Relaxed structures: Fm-3m HfB12(111) on P-31m Ta2N(0001)

1 cell of HfB12(111) on 1 of Ta2N(0001), with [1-10] along [11-20]; the film is strained by +1.4% and +1.4% in the plane and −0.2% along its normal. The learned potential PET-MAD placed the film on the substrate, for up to three pairs of terminations. DFT then relaxed up to 6 Å on each side of the interface, with the rest of the substrate held and the rest of the film rigid, and the same atoms of each slab alone.

The interface (36 B, 3 Hf, 9 N and 18 Ta atoms), relaxed in r2SCAN+rVV10:
66
Lattice="5.2791 0 0 -2.6396 4.5719 0 0 0 40.32" pbc="T T F"
N 2.641 1.526 7.079
N 0.004 3.047 7.076
Ta 1.799 0.001 8.025
Ta -0.899 1.562 8.026
Ta 1.743 3.018 8.024
N 0.003 0.003 9.257
Ta 0.882 1.527 10.443
Ta 3.521 3.045 10.439
Ta 0.879 4.571 10.44
N 2.64 1.526 11.68
N 0 3.049 11.68
Ta 1.76 0 12.933
Ta -0.88 1.524 12.933
Ta 1.76 3.048 12.933
N 0 0 14.146
Ta 3.518 0.006 15.352
Ta 0.882 1.527 15.351
Ta -1.754 3.054 15.361
N 2.642 1.528 16.599
N 0.002 3.05 16.597
Ta 1.769 0.005 17.845
Ta -0.877 1.523 17.846
Ta 1.759 3.058 17.834
N -0.001 0.001 19.011
Ta -1.732 3.051 20.244
Ta 3.555 0.018 20.326
Ta 0.895 1.53 20.291
B 2.642 1.55 21.932
B 0.025 3.025 21.92
B 0.048 0.023 22.018
B 1.756 0.022 21.966
B -0.827 1.54 21.975
B 1.788 3.036 21.958
B -0.816 2.554 23.486
B 2.647 2.555 23.475
B -1.708 4.119 23.5
Hf 0.948 4.564 23.905
B 0.028 2.07 24.847
B 1.814 2.07 24.849
B 0.925 0.525 24.857
B 1.82 0.001 26.29
B -0.867 1.55 26.291
B 2.717 1.553 26.29
B 0.025 3.103 26.292
B 1.819 3.103 26.292
B -2.61 4.569 26.293
B 0.03 1.035 27.734
B 1.817 1.038 27.734
B 0.922 2.586 27.736
Hf -1.716 3.076 28.413
B 2.671 0.545 29.083
B 4.455 0.544 29.082
B 0.923 3.571 29.084
B 0.071 0.031 30.527
B 1.773 0.03 30.527
B -0.823 1.578 30.526
B 2.664 1.577 30.531
B 0.029 3.052 30.528
B 1.813 3.052 30.531
B 3.566 1.043 31.998
B 0.05 4.097 31.996
B 1.8 4.099 31.999
Hf 0.911 1.561 32.331
B 3.571 2.152 33.221
B -0.908 3.542 33.22
B 2.765 3.539 33.216

The strained slab of Fm-3m HfB12(111) alone (36 B and 3 Hf atoms), relaxed in r2SCAN+rVV10:
39
Lattice="5.2791 0 0 -2.6396 4.5719 0 0 0 25.6" pbc="T T F"
B 1.484 0.189 7.126
B 2.346 1.678 7.128
B 5.009 0.135 7.446
B 1.51 3.226 7.44
B -0.233 3.348 7.447
B 4.029 1.589 7.451
B 2.697 2.475 8.676
B -1.66 4.064 8.678
B -0.836 2.525 8.837
Hf 3.456 0.046 9.518
B 0.945 0.474 10.094
B 0.048 2.016 10.147
B 1.831 2.014 10.093
B -0.872 1.512 11.56
B 2.712 1.514 11.559
B 0.02 3.065 11.561
B 1.813 3.065 11.562
B -2.615 4.531 11.562
B -0.825 4.534 11.559
B 0.025 0.997 13.003
B 1.812 1 13.003
B 0.917 2.547 13.005
Hf -1.721 3.038 13.683
B 2.666 0.507 14.352
B 4.45 0.506 14.351
B 0.918 3.533 14.354
B -0.828 1.54 15.795
B 2.659 1.539 15.8
B 0.024 3.014 15.797
B 1.808 3.013 15.8
B -2.573 4.564 15.796
B -0.872 4.564 15.797
B 3.561 1.005 17.267
B 0.045 4.059 17.265
B 1.795 4.061 17.268
Hf 0.906 1.523 17.6
B 3.566 2.114 18.49
B -0.914 3.504 18.489
B 2.76 3.501 18.485
